Relaxed structures: Bi2Te3 on SnSe2

In the stack, the two sheets are strained by up to about 3% to share a cell.

The stack (Bi6Se8Sn4Te9), relaxed in r2SCAN+rVV10:
27
Lattice="7.6045 0 0 -3.8022 6.5857 0 0 0 28.2431" pbc="T T F"
Se -0.008 2.198 6.992
Se 3.801 2.193 6.994
Se -1.896 5.493 6.993
Se 1.904 5.483 6.993
Sn 0 0.001 8.574
Sn -1.899 3.292 8.578
Sn 1.899 3.293 8.577
Sn 0 6.585 8.58
Se 1.887 1.111 10.164
Se 5.695 1.084 10.17
Se 0.003 4.393 10.178
Se 3.822 4.388 10.156
Te 2.854 0.159 13.693
Te -0.95 2.374 13.689
Te 2.827 4.563 13.703
Bi 0.31 0.172 15.411
Bi 4.114 2.364 15.414
Bi 0.309 4.56 15.41
Te 5.382 0.174 17.466
Te 1.579 2.362 17.467
Te -2.23 4.56 17.468
Bi 2.844 0.17 19.522
Bi -0.957 2.366 19.522
Bi 2.846 4.56 19.521
Te 0.31 0.17 21.235
Te 4.113 2.365 21.233
Te 0.31 4.561 21.235
